Relaxed structures from a DFT study of these cases:
- an O vacancy with added H and F near the interface of amorphous Al2O3 on amorphous InGaZnO4
- an O vacancy near the interface of amorphous Al2O3 on amorphous InGaZnO4

They can include metastable forms and reference structures, such as a clean host or a free molecule. Learned potentials proposed many of the starting structures, and made any amorphous part.

A periodic cell (Al52FGa20HIn20O157Zn20, charge +2), relaxed in r2SCAN:
271
Lattice="11 0 0 0 11 0 0 0 25.6374" pbc="T T T"
O 7.568 9.484 0.231
O 0.273 9.922 0.248
Ga 8.298 3.748 0.303
In 2.579 3.958 0.503
O 5.686 7.197 0.643
Zn 6.946 0.255 0.693
Zn 3.545 0.544 0.679
In 9.407 9.096 1.047
Ga 5.697 5.314 1.055
O 8.978 5.333 1.054
In 3.576 7.524 1.091
O 1.396 7.726 1.146
O 5.859 3.242 1.172
In 10.954 6.149 1.155
O 3.846 5.388 1.355
O 9.084 2.671 1.614
Zn 10.989 2.911 1.64
O 3.325 9.844 1.634
O 0.414 0.984 1.745
O 3.103 2.205 1.655
Zn 1.45 9.648 1.848
O 0.932 4.493 2.187
O 5.82 0.296 2.375
O 9.643 7.551 2.528
O 8.772 10.614 2.464
Ga 5.764 2.131 2.561
O 6.403 5.604 2.839
Zn 8.438 5.835 2.885
Ga 10.349 0.324 3.068
O 4.295 7.74 3.104
Ga 2.844 2.037 3.446
Zn 8.837 2.907 3.502
O 0.379 9.75 3.502
In 4.248 9.921 3.52
O 1.043 6.74 3.742
O 7.131 2.125 3.825
O 4.589 2.719 3.893
Zn 4.961 4.742 3.897
Ga 1.338 4.902 3.976
Ga 10.715 7.999 3.973
In 7.361 10.958 4.128
O 9.351 4.595 4.217
O 2.914 0.414 4.268
Zn 2.864 7.155 4.278
In 6.03 7.382 4.276
O 1.643 3.041 4.354
O 10.092 1.487 4.474
O 5.987 9.46 4.544
O 3.206 5.226 4.575
O 7.929 6.988 4.967
Zn 1.56 10.207 5.042
O 2.928 8.864 5.148
Ga 5.783 2.5 5.459
O 6.167 4.325 5.464
O 8.73 10.083 5.48
Zn 0.16 2.95 5.621
O 10.656 8.167 5.783
O 0.863 4.916 5.931
In 8.252 5.088 5.878
O 6.751 1.052 6.036
O 5.068 6.882 6.119
In 9.768 0.544 6.449
In 2.834 4.087 6.384
O 4.238 2.394 6.602
In 8.657 8.27 6.578
Zn 0.281 6.557 6.718
O 0.794 10.769 6.744
In 3.87 8.326 6.932
Zn 2.843 0.961 7.005
O 9.81 2.618 7.011
O 1.571 2.52 7.147
Zn 5.634 5.431 7.312
O 4.193 10.433 7.292
O 9.374 6.345 7.357
O 1.734 7.693 7.634
O 7.406 4.471 7.699
In 6.378 10.852 7.657
O 7.07 8.863 7.821
Ga 0.817 9.308 7.893
O 4.023 4.55 8.075
O 8.473 0.478 8.189
In 8.078 2.599 8.292
Ga 4.452 2.73 8.562
O 6.137 1.917 8.724
In 0.289 3.07 8.713
O 10.141 9.09 8.685
Zn 8.419 5.612 8.951
O 4.186 8.347 9.041
O 3.352 1.202 9.089
O 5.997 6.138 9.244
Ga 3.878 10.255 9.198
O 1.963 9.822 9.328
O 9.401 3.856 9.485
Zn 2.264 7.601 9.588
In 6.3 8.191 9.652
O 10.913 1.284 9.754
O 5.699 10.403 9.81
Zn 1.651 0.59 10.046
O 1.656 3.912 10.04
In 9.401 10.916 9.983
Ga 4.715 5.291 10.248
O 8.343 7.096 10.234
Ga 10.023 7.913 10.178
O 4.549 3.434 10.391
O 0.516 6.92 10.431
Zn 6.183 1.248 10.569
O 3.23 6.375 10.741
O 8.14 1.382 10.902
Ga 2.899 3.031 11.178
O 9.798 9.382 11.346
In 9.297 3.041 11.416
O 2.285 1.377 11.677
In 1.232 5.317 11.652
O 3.378 9.295 11.826
Zn 7.52 6.321 11.927
O 5.474 5.873 11.989
Ga 4.243 7.464 11.959
O 5.907 8.448 11.953
O 5.222 1.174 12.219
O 0.029 3.466 12.301
O 8.23 4.568 12.36
Zn 4.977 10.281 12.359
O 2.841 4.191 12.599
H 7.969 1.228 12.689
F 10.297 0.854 12.785
Ga 1.156 1.222 13.061
Ga 9.811 8.901 13.13
O 8.302 7.75 13.221
Ga 2.298 9.027 13.331
Zn 4.448 4.837 13.396
O 0.545 8.211 13.446
O 3.274 7.275 13.482
O 7.828 1.632 13.579
O 0.38 5.54 13.609
Ga 5.926 1.92 13.692
Ga 6.686 8.421 13.781
O 6.062 3.716 13.924
O 1.592 10.685 13.919
Al 7.8 4.2 14.008
Al 0.011 3.881 14.09
O 6.208 10.162 14.081
O 0.848 2.336 14.409
O 9.539 9.93 14.621
Al 0.587 6.893 14.652
O 9.319 3.538 14.807
In 9.397 1.002 14.963
O 7.491 5.631 15.006
O 3.132 9.154 15.104
O 5.736 7.586 15.234
O 4.174 5.624 15.299
Al 3.658 7.44 15.302
O 5.342 1.439 15.395
O 1.979 6.679 15.66
O 10.197 7.204 15.675
Al 2.004 10.376 15.689
Al 6.18 10.892 15.693
O 3.061 3.349 15.806
Al 5.853 5.715 15.848
O 0.605 4.196 15.989
Al 1.407 2.466 16.127
Al 2.462 4.997 16.056
Al 8.605 6.51 16.138
Al 9.86 8.954 16.112
O 7.821 0.274 16.259
O 2.275 0.96 16.32
Al 4.593 2.741 16.439
O 8.188 8.284 16.36
O 0.493 9.65 16.386
O 10.542 1.818 16.57
Al 9.792 3.511 16.709
O 5.767 4.091 16.745
O 5.513 9.723 16.811
Al 6.528 8.231 16.953
O 8.913 5.07 17.151
O 8.068 2.737 17.274
O 6.723 6.393 17.341
O 3.957 7.594 17.286
Al 7.284 4.252 17.642
O 2.738 10.114 17.685
Al 7.877 1.092 17.835
O 2.498 5.166 17.825
Al 4.186 9.243 17.868
O 4.295 1.93 17.952
O 1.542 2.564 18.059
Al 0.999 9.555 18.104
Al 2.639 1.018 18.169
Al 2.735 6.82 18.35
O 10.312 3.481 18.517
O 1.379 7.904 18.547
O 10.193 9.067 18.551
O 6.455 0.484 18.666
Al 10.877 1.752 18.669
Al 1.165 4.269 18.685
O 6.745 8.473 18.728
O 0.889 0.188 18.832
O 9.319 0.767 18.786
O 0.122 5.707 18.891
Al 9.462 5.011 19.24
Al 7.211 6.762 19.161
O 7.474 4.716 19.332
O 8.953 6.801 19.285
Al 10.708 7.402 19.27
Al 5.106 1.478 19.502
O 4.545 9.299 19.645
Al 9.472 10.251 19.679
Al 6.368 9.93 19.827
O 3.338 0.844 19.897
O 3.457 6.697 19.958
O 5.946 6.356 20.34
O 1.889 4.216 20.364
O 0.452 1.901 20.452
O 5.991 2.773 20.46
O 7.986 10.14 20.53
Al 0.974 0.181 20.73
Al 6.145 4.595 20.804
Al 4.843 7.727 20.764
O 2.05 9.73 20.841
O 5.561 0.319 20.904
O 9.768 4.697 20.962
O 0.102 7.452 21
Al 3.748 10.421 20.975
Al 2.95 5.451 21.092
O 10.447 10.347 21.093
Al 1.297 2.975 21.501
O 6.203 8.743 21.47
O 4.383 4.549 21.648
Al 6.6 1.634 21.834
Al 0.057 5.768 21.839
Al 1.652 8.159 21.783
O 3.609 8.251 22.008
O 1.826 6.274 22.173
Al 7.584 9.593 22.164
O 8.262 2.328 22.258
O 7.186 4.846 22.303
Al 8.864 4.177 22.407
O 1 0.462 22.538
O 2.695 2.441 22.514
O 0.446 3.973 22.647
O 3.859 10.914 22.777
Al 4.143 3.352 22.933
Al 10.604 10.234 22.886
O 6.989 0.091 23.023
O 9.063 9.069 23.009
O 5.606 2.374 23.139
O 9.788 5.928 23.112
Al 2.467 0.842 23.32
O 0.766 8.851 23.282
O 5.023 6.445 23.577
Al 4.145 7.917 23.641
Al 6.576 5.764 23.703
Al 9.281 7.454 23.78
Al 5.347 10.836 23.757
Al 8.705 1.713 23.879
O 10.002 0.529 24.197
O 9.316 3.532 24.206
O 7.577 7.167 24.197
Al 0.101 3.944 24.341
O 5.363 9.128 24.25
O 4.065 3.481 24.698
O 2.835 8.06 24.78
O 2.142 0.534 24.98
Al 5.717 2.646 25.028
Al 1.05 8.402 25.021
O 6.692 4.612 25.088
O 7.505 1.953 25.189
O 1.009 5.158 25.215
O 10.274 7.668 25.239
Al 6.558 8.229 25.201
O 5.199 0.812 25.251
O 0.589 2.588 25.355
Al 0.439 0.755 25.511

A periodic cell (Al52FGa20HIn20O157Zn20), relaxed in r2SCAN:
271
Lattice="11 0 0 0 11 0 0 0 25.6374" pbc="T T T"
O 7.586 9.495 0.194
O 0.291 9.929 0.215
Ga 8.3 3.782 0.309
In 2.572 3.964 0.495
O 5.69 7.185 0.605
Zn 7.024 0.276 0.744
Zn 3.564 0.563 0.702
In 9.422 9.11 1.035
Ga 5.69 5.306 1.059
O 8.973 5.364 1.063
In 3.578 7.534 1.078
O 1.399 7.741 1.125
O 5.845 3.245 1.155
In 10.96 6.163 1.192
O 3.838 5.402 1.306
O 3.075 2.227 1.647
O 9.086 2.693 1.591
Zn 10.989 2.908 1.644
O 3.334 9.83 1.587
O 0.397 0.982 1.726
Zn 1.457 9.666 1.844
O 0.944 4.481 2.177
O 5.807 0.319 2.349
O 8.746 10.668 2.383
O 9.633 7.58 2.515
Ga 5.77 2.154 2.567
O 6.39 5.579 2.828
Zn 8.434 5.857 2.926
Ga 10.323 0.335 3.061
O 4.286 7.724 3.076
Ga 2.816 2.07 3.447
Zn 8.847 2.924 3.499
O 0.36 9.765 3.475
In 4.246 9.913 3.492
O 1.015 6.746 3.673
O 7.145 2.148 3.797
O 4.569 2.734 3.878
Zn 4.952 4.753 3.932
Ga 1.305 4.906 3.978
Ga 10.705 8.016 3.972
In 7.336 10.972 4.107
O 2.889 0.405 4.16
O 9.379 4.604 4.216
Zn 2.837 7.162 4.248
In 6.023 7.36 4.271
O 10.089 1.521 4.446
O 1.613 3.044 4.394
O 5.995 9.429 4.479
O 3.178 5.24 4.558
O 7.934 6.937 4.94
Zn 1.564 10.24 5.016
O 2.921 8.878 5.097
O 8.755 10.1 5.399
Ga 5.69 2.5 5.482
O 6.137 4.308 5.492
Zn 0.128 3.026 5.692
O 10.653 8.191 5.777
O 6.564 0.973 5.923
O 0.835 4.978 5.903
In 8.282 5.037 5.916
O 5.042 6.868 6.103
In 9.753 0.59 6.412
In 2.791 4.174 6.419
In 8.63 8.284 6.531
O 4.118 2.436 6.596
O 0.834 10.841 6.73
Zn 0.252 6.591 6.758
In 3.867 8.351 6.895
O 9.731 2.684 7.025
Zn 2.701 1.01 7.062
O 1.509 2.667 7.278
Zn 5.646 5.432 7.306
O 4.126 10.464 7.288
O 9.355 6.36 7.374
O 1.736 7.732 7.599
In 6.315 10.868 7.623
O 7.393 4.452 7.73
O 7.019 8.878 7.754
Ga 0.807 9.346 7.86
O 8.41 0.469 8.078
O 4.002 4.589 8.133
In 8.036 2.581 8.417
Ga 4.373 2.74 8.555
O 6.033 1.906 8.664
O 10.13 9.102 8.651
In 0.167 3.141 8.81
Zn 8.407 5.606 8.98
O 4.189 8.363 9.014
O 3.277 1.233 9.104
O 6.023 6.154 9.231
Ga 3.841 10.274 9.182
O 1.941 9.841 9.335
Zn 2.296 7.708 9.548
O 9.316 3.873 9.645
In 6.326 8.216 9.615
O 10.861 1.273 9.732
O 5.622 10.41 9.859
In 9.339 10.89 9.891
Zn 1.595 0.615 10.051
Ga 4.739 5.296 10.208
Ga 10.034 7.94 10.16
O 8.36 7.116 10.256
O 4.475 3.445 10.415
O 1.402 3.898 10.41
O 0.592 7.041 10.433
Zn 6.073 1.256 10.544
O 8.023 1.428 10.599
O 3.276 6.434 10.706
Ga 2.882 3.043 11.288
O 9.823 9.407 11.339
In 8.937 2.957 11.569
H 0.403 3.457 11.585
O 2.229 1.38 11.714
In 1.514 5.661 11.723
Zn 7.55 6.344 11.949
O 3.402 9.288 11.855
O 5.478 5.89 11.965
Ga 4.305 7.489 11.967
O 5.937 8.475 12.021
O 5.22 1.201 12.262
Zn 5.034 10.3 12.305
O 10.809 3.25 12.366
O 8.18 4.622 12.477
O 2.843 4.241 12.676
F 10.274 0.77 12.874
Ga 1.123 1.15 13.11
Ga 9.82 8.916 13.105
O 8.333 7.743 13.27
Ga 2.312 9.012 13.331
Zn 4.494 4.846 13.391
O 3.251 7.218 13.45
O 0.562 8.18 13.431
O 0.433 5.503 13.54
Ga 6.015 1.933 13.701
O 7.899 2.099 13.692
Ga 6.721 8.442 13.805
O 5.962 3.745 14.011
O 1.583 10.636 13.964
Al 0.068 3.888 14.127
Al 7.792 4.034 14.087
O 6.293 10.196 14.103
O 0.975 2.385 14.381
Al 0.606 6.852 14.623
O 9.543 9.92 14.622
In 9.298 1.02 14.914
O 9.442 3.7 14.886
O 7.494 5.531 15.077
O 3.154 9.119 15.1
O 5.764 7.567 15.244
O 4.179 5.625 15.341
Al 3.663 7.409 15.303
O 5.381 1.425 15.41
O 10.218 7.16 15.636
O 1.984 6.656 15.652
Al 2.017 10.329 15.719
Al 6.193 10.884 15.717
O 3.104 3.328 15.843
Al 5.863 5.668 15.864
O 0.694 4.206 16.007
Al 1.448 2.454 16.12
Al 2.498 4.977 16.074
Al 8.643 6.454 16.103
Al 9.875 8.915 16.061
O 7.835 0.251 16.284
O 2.277 0.927 16.326
Al 4.633 2.715 16.443
O 8.223 8.224 16.379
O 0.501 9.592 16.405
O 10.555 1.82 16.52
Al 9.825 3.518 16.709
O 5.768 4.069 16.806
O 5.532 9.696 16.819
Al 6.551 8.194 16.951
O 8.949 5.085 17.217
O 8.09 2.746 17.261
O 3.957 7.581 17.294
O 6.703 6.365 17.381
Al 7.304 4.264 17.654
O 2.745 10.084 17.683
Al 7.901 1.101 17.836
O 2.521 5.16 17.846
Al 4.201 9.223 17.869
O 4.308 1.887 17.953
O 1.562 2.547 18.061
Al 0.998 9.53 18.127
Al 2.652 0.996 18.169
Al 2.751 6.811 18.366
O 10.343 3.47 18.514
O 1.392 7.885 18.571
O 10.218 9.058 18.611
O 6.482 0.482 18.668
Al 10.905 1.745 18.661
Al 1.179 4.262 18.682
O 6.776 8.469 18.727
O 0.905 0.178 18.83
O 9.342 0.771 18.787
O 0.136 5.7 18.905
Al 9.476 5.004 19.243
Al 7.228 6.758 19.169
O 8.964 6.792 19.337
Al 10.715 7.392 19.298
O 7.495 4.69 19.354
Al 5.116 1.456 19.505
O 4.564 9.282 19.642
Al 9.487 10.26 19.695
Al 6.387 9.919 19.823
O 3.344 0.817 19.904
O 3.478 6.692 19.971
O 5.962 6.343 20.34
O 1.901 4.212 20.365
O 0.472 1.898 20.45
O 6.001 2.753 20.458
O 7.998 10.151 20.537
Al 0.996 0.18 20.734
Al 6.162 4.578 20.797
Al 4.867 7.714 20.772
O 2.051 9.715 20.831
O 5.57 0.298 20.898
O 9.794 4.671 20.966
O 0.116 7.439 21.022
Al 3.758 10.389 20.988
Al 2.968 5.44 21.094
O 10.459 10.369 21.107
Al 1.312 2.972 21.505
O 6.231 8.728 21.459
O 4.399 4.529 21.631
Al 6.61 1.616 21.837
Al 0.078 5.754 21.848
Al 1.662 8.156 21.789
O 3.631 8.284 21.997
O 1.855 6.274 22.175
Al 7.596 9.59 22.169
O 8.27 2.32 22.254
O 7.195 4.84 22.297
Al 8.867 4.174 22.403
O 1.029 0.461 22.538
O 2.715 2.436 22.5
O 0.482 3.983 22.655
O 3.876 10.912 22.78
Al 4.16 3.345 22.927
Al 10.62 10.242 22.895
O 6.989 0.082 23.017
O 9.079 9.069 23.002
O 5.619 2.369 23.131
O 9.794 5.927 23.103
Al 2.491 0.847 23.326
O 0.78 8.855 23.274
O 5.031 6.445 23.504
Al 4.158 7.917 23.63
Al 6.58 5.766 23.693
Al 9.29 7.453 23.776
Al 5.358 10.834 23.776
Al 8.72 1.729 23.885
O 10.015 0.54 24.181
O 9.322 3.543 24.19
O 7.581 7.172 24.174
O 5.374 9.12 24.24
Al 0.103 3.96 24.346
O 4.07 3.482 24.682
O 2.839 8.044 24.752
O 2.162 0.556 24.983
Al 5.722 2.636 25.029
Al 1.056 8.399 25.017
O 6.699 4.617 25.074
O 5.205 0.818 25.248
O 7.513 1.956 25.182
O 0.997 5.178 25.218
O 10.282 7.671 25.227
Al 6.575 8.234 25.198
O 0.591 2.595 25.34
Al 0.456 0.764 25.509

A periodic cell (Al52FGa20HIn20O157Zn20), relaxed in r2SCAN:
271
Lattice="11 0 0 0 11 0 0 0 25.6374" pbc="T T T"
O 7.583 9.493 0.197
O 0.287 9.928 0.218
Ga 8.291 3.763 0.301
In 2.569 3.963 0.496
O 5.675 7.19 0.591
Zn 7.003 0.267 0.742
Zn 3.563 0.548 0.693
Ga 5.69 5.312 1.046
O 8.969 5.357 1.016
In 9.418 9.106 1.04
In 3.573 7.535 1.089
O 1.397 7.736 1.12
O 5.859 3.247 1.154
In 10.955 6.158 1.16
O 3.839 5.399 1.315
O 3.102 2.216 1.64
O 9.081 2.692 1.601
O 3.324 9.833 1.607
O 0.396 0.984 1.728
Zn 10.986 2.914 1.654
Zn 1.448 9.653 1.848
O 0.944 4.5 2.153
O 5.799 0.311 2.351
O 8.742 10.649 2.406
O 9.642 7.559 2.504
Ga 5.747 2.144 2.556
O 6.397 5.606 2.808
Zn 8.425 5.851 2.867
Ga 10.325 0.328 3.058
O 4.293 7.74 3.092
Ga 2.828 2.052 3.437
Zn 8.834 2.917 3.509
O 0.356 9.754 3.479
In 4.232 9.924 3.515
O 1.043 6.752 3.69
O 7.122 2.139 3.803
O 4.571 2.732 3.883
Zn 4.962 4.763 3.903
Ga 1.325 4.912 3.963
Ga 10.705 7.995 3.971
In 7.351 10.982 4.14
O 2.881 0.412 4.217
O 9.362 4.623 4.173
O 1.591 3.044 4.302
Zn 2.862 7.159 4.289
In 6.027 7.399 4.287
O 10.066 1.497 4.448
O 5.977 9.478 4.526
O 3.194 5.227 4.558
O 7.938 7.006 4.945
Zn 1.54 10.211 5.039
O 2.924 8.877 5.136
O 6.165 4.34 5.444
Ga 5.757 2.523 5.46
O 8.738 10.095 5.453
Zn 0.157 2.968 5.613
O 10.666 8.178 5.774
O 0.858 4.946 5.904
In 8.274 5.105 5.861
O 6.72 1.069 6.025
O 5.037 6.894 6.111
In 2.824 4.144 6.413
In 9.769 0.555 6.451
O 4.212 2.43 6.602
In 8.654 8.293 6.58
Zn 0.279 6.573 6.744
O 0.812 10.793 6.753
In 3.855 8.349 6.944
Zn 2.801 0.982 7.016
O 9.79 2.651 6.977
O 1.553 2.561 7.136
Zn 5.637 5.468 7.31
O 4.175 10.461 7.316
O 9.374 6.366 7.355
O 1.734 7.706 7.647
O 7.385 4.518 7.679
In 6.351 10.883 7.67
O 7.044 8.896 7.816
Ga 0.808 9.323 7.904
O 4.031 4.577 8.113
O 8.448 0.514 8.193
In 8.048 2.637 8.23
Ga 4.432 2.739 8.565
O 6.116 1.923 8.723
In 0.265 3.107 8.702
O 10.125 9.094 8.685
Zn 8.408 5.639 8.946
O 3.3 1.242 9.093
O 4.17 8.368 9.061
Ga 3.84 10.28 9.22
O 6 6.16 9.251
O 1.935 9.852 9.352
O 9.368 3.882 9.464
Zn 2.264 7.616 9.608
In 6.305 8.215 9.656
O 10.832 1.356 9.825
O 5.626 10.438 9.911
Zn 1.575 0.628 10.026
In 9.343 10.917 9.998
O 1.664 3.898 10.051
Ga 4.707 5.288 10.217
Ga 10.029 7.917 10.181
O 8.348 7.1 10.26
O 4.562 3.426 10.408
O 0.529 6.925 10.456
Zn 6.176 1.31 10.589
O 3.228 6.361 10.752
O 8.109 1.353 11.027
Ga 2.907 3.005 11.178
In 9.315 3.031 11.367
O 9.839 9.383 11.367
In 1.248 5.303 11.646
O 2.271 1.353 11.675
O 3.367 9.263 11.83
Zn 7.529 6.286 11.922
O 5.478 5.862 11.991
Ga 4.245 7.445 11.964
O 5.9 8.442 11.987
O 5.182 1.188 12.242
Zn 5.007 10.281 12.217
O 0.027 3.45 12.309
O 8.232 4.531 12.374
O 2.842 4.157 12.614
H 7.959 1.334 12.707
F 10.29 0.861 12.873
Ga 1.162 1.219 13.071
Ga 9.815 8.876 13.129
O 8.307 7.723 13.253
Ga 2.311 9.021 13.337
Zn 4.455 4.819 13.37
O 3.284 7.26 13.501
O 0.561 8.207 13.48
O 7.807 1.69 13.632
O 0.415 5.52 13.628
Ga 5.893 1.904 13.716
Ga 6.685 8.424 13.771
O 1.598 10.68 13.936
O 6.037 3.704 13.962
Al 7.802 4.127 14.009
Al 0.024 3.864 14.08
O 6.243 10.165 14.091
O 0.896 2.348 14.42
O 9.542 9.908 14.629
Al 0.615 6.878 14.659
O 9.349 3.532 14.828
In 9.391 0.984 14.965
O 7.503 5.572 15.023
O 3.132 9.136 15.129
O 5.752 7.561 15.247
O 4.176 5.606 15.315
Al 3.669 7.423 15.307
O 5.347 1.417 15.433
O 1.991 6.665 15.691
O 10.217 7.178 15.677
Al 1.999 10.36 15.691
Al 6.198 10.873 15.697
O 3.074 3.329 15.836
Al 5.861 5.68 15.839
O 0.623 4.182 16.031
Al 1.422 2.453 16.139
Al 2.481 4.981 16.068
Al 8.626 6.479 16.115
Al 9.87 8.926 16.094
O 7.835 0.255 16.279
O 2.275 0.937 16.341
O 8.207 8.245 16.379
O 0.493 9.631 16.405
Al 4.603 2.72 16.463
O 10.554 1.801 16.578
Al 9.816 3.503 16.706
O 5.768 4.069 16.769
O 5.528 9.703 16.816
Al 6.535 8.199 16.944
O 8.933 5.063 17.166
O 8.078 2.731 17.275
O 3.971 7.58 17.299
O 6.723 6.359 17.351
Al 7.296 4.251 17.639
O 2.745 10.097 17.714
Al 7.884 1.087 17.841
O 2.518 5.151 17.841
Al 4.198 9.23 17.867
O 4.293 1.909 17.976
O 1.552 2.548 18.076
Al 1.005 9.538 18.122
Al 2.641 0.995 18.185
Al 2.747 6.809 18.353
O 10.321 3.468 18.522
O 1.386 7.885 18.554
O 10.209 9.055 18.587
O 6.462 0.472 18.67
Al 10.884 1.742 18.666
Al 1.169 4.259 18.677
O 6.757 8.455 18.723
O 0.89 0.179 18.838
O 9.323 0.763 18.797
O 0.127 5.696 18.891
Al 9.469 4.997 19.239
Al 7.22 6.747 19.155
O 7.487 4.693 19.335
O 8.958 6.785 19.303
Al 10.712 7.388 19.277
Al 5.106 1.452 19.515
O 4.559 9.281 19.644
Al 9.482 10.248 19.69
Al 6.377 9.911 19.823
O 3.337 0.816 19.919
O 3.467 6.691 19.965
O 5.952 6.337 20.328
O 1.889 4.213 20.363
O 0.456 1.895 20.457
O 5.999 2.752 20.457
O 7.992 10.13 20.529
Al 0.984 0.178 20.735
Al 6.154 4.576 20.793
Al 4.86 7.71 20.767
O 2.037 9.711 20.826
O 5.57 0.295 20.906
O 9.781 4.678 20.963
O 0.106 7.435 21.005
Al 3.745 10.376 20.991
Al 2.959 5.44 21.089
O 10.449 10.36 21.105
Al 1.303 2.971 21.501
O 6.224 8.72 21.461
O 4.389 4.526 21.628
Al 6.608 1.615 21.834
Al 0.068 5.755 21.843
Al 1.651 8.153 21.781
O 3.623 8.29 21.991
O 8.265 2.32 22.248
O 1.845 6.277 22.17
Al 7.59 9.585 22.165
O 7.189 4.839 22.29
Al 8.863 4.173 22.402
O 1.021 0.453 22.538
O 2.703 2.436 22.502
O 0.469 3.982 22.648
O 3.868 10.912 22.781
Al 4.152 3.342 22.925
Al 10.612 10.236 22.894
O 6.995 0.083 23.015
O 9.072 9.066 23.002
O 5.611 2.363 23.128
O 9.787 5.927 23.1
Al 2.482 0.845 23.324
O 0.773 8.849 23.27
O 5.024 6.451 23.488
Al 4.154 7.924 23.626
Al 6.571 5.767 23.684
Al 9.284 7.45 23.776
Al 5.357 10.841 23.767
Al 8.714 1.721 23.877
O 10.01 0.536 24.181
O 9.319 3.535 24.183
O 7.573 7.17 24.172
O 5.375 9.127 24.231
Al 0.1 3.954 24.34
O 4.066 3.482 24.681
O 2.841 8.056 24.755
O 2.156 0.554 24.982
Al 5.719 2.641 25.025
Al 1.056 8.401 25.013
O 6.683 4.612 25.06
O 5.206 0.817 25.246
O 7.511 1.957 25.178
O 1.004 5.176 25.195
O 10.279 7.673 25.223
Al 6.57 8.237 25.191
O 0.586 2.595 25.344
Al 0.451 0.763 25.512
